Relaxed surfaces of TiSe5 (Cmcm)

Miller indices refer to the conventional cell with roughly a = 3.6 Å, b = 14.3 Å, c = 12.4 Å. A slab's termination, or an adsorbate's site, needn't be the most stable one. Unless it was free, the lattice is the bulk crystal's, which may come from another functional.

A (010) slab (20 Se and 4 Ti atoms), relaxed in r2SCAN+rVV10:
24
Lattice="3.5653 0 0 0 12.1832 0 0 0 26.3068" pbc="T T F"
Se 0 7.973 7.331
Se 0 10.302 7.331
Se 1.783 3.046 8.769
Ti 1.783 9.137 8.856
Se 0 0.775 9.322
Se 0 5.317 9.322
Se 1.783 6.863 10.231
Se 1.783 11.412 10.231
Ti 0 3.046 10.698
Se 0 9.137 10.78
Se 1.783 1.88 12.222
Se 1.783 4.212 12.222
Se 1.783 7.972 14.085
Se 1.783 10.303 14.085
Se 0 3.046 15.527
Ti 0 9.137 15.609
Se 1.783 0.771 16.076
Se 1.783 5.321 16.076
Se 0 6.867 16.984
Se 0 11.408 16.984
Ti 1.783 3.046 17.451
Se 1.783 9.137 17.537
Se 0 1.882 18.976
Se 0 4.21 18.976

A (041) slab (40 Se and 8 Ti atoms), relaxed in r2SCAN+rVV10 with the first 26 atoms held:
48
Lattice="3.5653 0 0 1.7827 25.2777 0 0 0 31.3715" pbc="T T F"
Ti 3.565 13.038 12.371
Ti 1.783 19.398 12.517
Se 3.565 15.595 13.09
Se 3.565 20.928 13.676
Se 1.783 2.013 13.833
Se 1.783 9.48 13.83
Se 3.565 7.142 13.904
Se 1.783 13.55 14.226
Se 3.565 11.212 14.3
Se 3.565 18.679 14.296
Se 3.565 25.042 14.454
Se 1.783 5.097 15.039
Ti 3.565 1.294 15.613
Ti 1.783 7.654 15.759
Se 3.565 3.851 16.332
Se 3.565 9.183 16.918
Se 3.565 15.546 17.075
Se 1.783 20.676 17.145
Se 3.565 23.013 17.071
Se 1.783 1.806 17.468
Se 3.565 6.935 17.538
Se 1.783 24.746 17.542
Se 3.565 13.298 17.696
Se 3.565 18.631 18.281
Ti 1.783 14.828 18.854
Ti 3.565 21.188 19.001
Se 3.565 0.338 7.464
Se 1.783 23.34 7.98
Ti 3.565 24.792 9.227
Se 1.783 13.756 10.593
Se 1.783 21.258 10.607
Se 3.565 18.889 10.662
Se 3.565 0.136 10.943
Se 3.565 22.987 11.106
Se 1.783 11.509 11.214
Se 1.783 16.847 11.793
Se 1.783 17.382 19.575
Se 1.783 22.716 20.158
Se 3.565 11.277 20.323
Se 1.783 8.886 20.38
Se 3.565 15.333 20.715
Se 1.783 13.002 20.787
Se 1.783 20.469 20.778
Se 3.565 6.872 21.479
Ti 3.565 9.425 22.248
Se 1.783 5.684 22.7
Se 1.783 10.892 23.467
Se 1.783 8.581 23.936
